Relaxed structures: Fm-3m CaF2(111) on R-3m RbDyO2(0001)

3 cells of CaF2(111) on 4 of RbDyO2(0001), with [11-2] along [1-210]; the film is strained by +4.3% and +4.3% in the plane and −3.9% along its normal. The learned potential PET-MAD placed the film on the substrate, for up to three pairs of terminations. DFT then relaxed up to 6 Å on each side of the interface, with the rest of the substrate held and the rest of the film rigid, and the same atoms of each slab alone.

The interface (18 Ca, 12 Dy, 36 F, 24 O and 12 Rb atoms), relaxed in r2SCAN+rVV10:
102
Lattice="-6.9329 0 0 3.4664 -6.0041 0 0 0 51.84" pbc="T T F"
Rb -1.863 -3.079 6.571
Rb -3.597 -0.077 6.571
O -0.069 -4.04 8.407
O -1.802 -1.038 8.407
O -3.426 -3.976 8.517
O -5.159 -0.974 8.517
Dy 1.74 -4.997 9.501
Dy 0.006 -1.995 9.501
Dy -1.749 -5.01 9.649
Dy -3.482 -2.008 9.649
O 1.694 -3.023 10.717
O -0.04 -0.021 10.717
O 0.02 -5.989 10.77
O -1.713 -2.987 10.77
Rb -3.466 -4.003 12.816
Rb 0 -4.003 12.816
Rb -5.2 -1.001 12.816
Rb -1.733 -1.001 12.816
O -1.733 -5.003 14.91
O 1.733 -5.003 14.91
O -3.466 -2.001 14.91
O 0 -2.001 14.91
Dy -1.733 -3.002 16.054
Dy 1.733 -3.002 16.054
Dy -3.466 0 16.054
Dy 0 0 16.054
O -3.466 -4.003 17.198
O 0 -4.003 17.198
O -5.2 -1.001 17.198
O -1.733 -1.001 17.198
Rb -1.733 -5.003 19.292
Rb 1.733 -5.003 19.292
Rb -3.466 -2.001 19.292
Rb 0 -2.001 19.292
O -3.426 -5.989 21.421
O -5.161 -2.985 21.421
O -1.763 -3.026 21.36
O -3.497 -0.024 21.362
Dy 0.012 -4.004 22.459
Dy -1.721 -1.001 22.458
Dy -3.481 -4.018 22.615
Dy -5.214 -1.016 22.614
O 1.684 -5.039 23.604
O -0.05 -2.038 23.605
O -1.661 -4.968 23.728
O -3.392 -1.97 23.725
Rb 0.124 -5.953 25.494
Rb -1.601 -2.943 25.489
F 0.072 -5.96 28.654
F -3.374 -3.947 28.728
F 0.041 -1.975 28.715
Ca -2.254 -5.964 29.397
Ca 1.234 -3.951 29.402
Ca -2.24 -1.964 29.428
F 2.368 -5.958 30.129
F -1.072 -3.982 30.138
F -4.555 -1.943 30.128
F -2.249 -5.965 31.684
F 1.233 -3.956 31.686
F -2.241 -1.963 31.696
Ca 2.383 -5.959 32.411
Ca -1.084 -3.966 32.411
Ca -4.556 -1.959 32.411
F 0.069 -5.961 33.121
F -3.396 -3.962 33.126
F 0.07 -1.961 33.125
F 2.381 -5.964 34.709
F -1.085 -3.962 34.709
F -4.552 -1.961 34.709
Ca 0.07 -5.964 35.42
Ca -3.396 -3.962 35.42
Ca 0.07 -1.961 35.42
F -2.24 -5.964 36.131
F 1.226 -3.962 36.131
F -2.24 -1.961 36.131
F 0.07 -5.964 37.719
F -3.396 -3.962 37.719
F 0.07 -1.961 37.719
Ca -2.241 -5.964 38.43
Ca 1.225 -3.962 38.43
Ca -2.241 -1.961 38.43
F 2.381 -5.964 39.141
F -1.085 -3.962 39.141
F -4.551 -1.961 39.141
F -2.24 -5.964 40.731
F 1.227 -3.963 40.731
F -2.24 -1.962 40.731
Ca 2.378 -5.964 41.444
Ca -1.089 -3.963 41.444
Ca -4.555 -1.961 41.444
F 0.073 -5.964 42.164
F -3.393 -3.962 42.164
F 0.073 -1.961 42.164
F 2.386 -5.963 43.72
F -1.08 -3.962 43.72
F -4.546 -1.961 43.72
Ca 0.074 -5.966 44.447
Ca -3.393 -3.964 44.447
Ca 0.074 -1.963 44.447
F -2.234 -5.961 45.178
F 1.233 -3.959 45.178
F -2.234 -1.958 45.178

The strained slab of Fm-3m CaF2(111) alone (18 Ca and 36 F atoms), relaxed in r2SCAN+rVV10:
54
Lattice="-6.9329 0 0 3.4664 -6.0041 0 0 0 30.24" pbc="T T F"
F 0.077 -5.965 6.897
F -3.391 -3.963 6.895
F 0.077 -1.964 6.897
Ca -2.236 -5.965 7.608
Ca 1.231 -3.964 7.606
Ca -2.236 -1.963 7.607
F 2.388 -5.966 8.328
F -1.079 -3.964 8.329
F -4.546 -1.961 8.328
F -2.236 -5.965 9.884
F 1.231 -3.964 9.883
F -2.236 -1.962 9.884
Ca 2.386 -5.965 10.606
Ca -1.08 -3.963 10.606
Ca -4.547 -1.963 10.606
F 0.076 -5.964 11.319
F -3.392 -3.962 11.319
F 0.075 -1.962 11.318
F 2.385 -5.963 12.906
F -1.081 -3.962 12.906
F -4.548 -1.96 12.906
Ca 0.074 -5.963 13.616
Ca -3.393 -3.962 13.616
Ca 0.074 -1.96 13.616
F -2.236 -5.963 14.328
F 1.23 -3.962 14.328
F -2.236 -1.96 14.328
F 0.074 -5.963 15.916
F -3.392 -3.962 15.916
F 0.074 -1.96 15.916
Ca -2.237 -5.963 16.626
Ca 1.229 -3.962 16.626
Ca -2.237 -1.96 16.626
F 2.385 -5.963 17.337
F -1.081 -3.962 17.337
F -4.547 -1.96 17.337
F -2.236 -5.964 18.927
F 1.231 -3.963 18.927
F -2.236 -1.961 18.927
Ca 2.382 -5.963 19.641
Ca -1.085 -3.962 19.641
Ca -4.551 -1.961 19.641
F 0.077 -5.963 20.36
F -3.389 -3.962 20.36
F 0.077 -1.96 20.36
F 2.39 -5.963 21.916
F -1.076 -3.961 21.916
F -4.542 -1.96 21.916
Ca 0.078 -5.965 22.644
Ca -3.388 -3.964 22.644
Ca 0.078 -1.962 22.644
F -2.23 -5.96 23.374
F 1.237 -3.959 23.374
F -2.23 -1.958 23.374
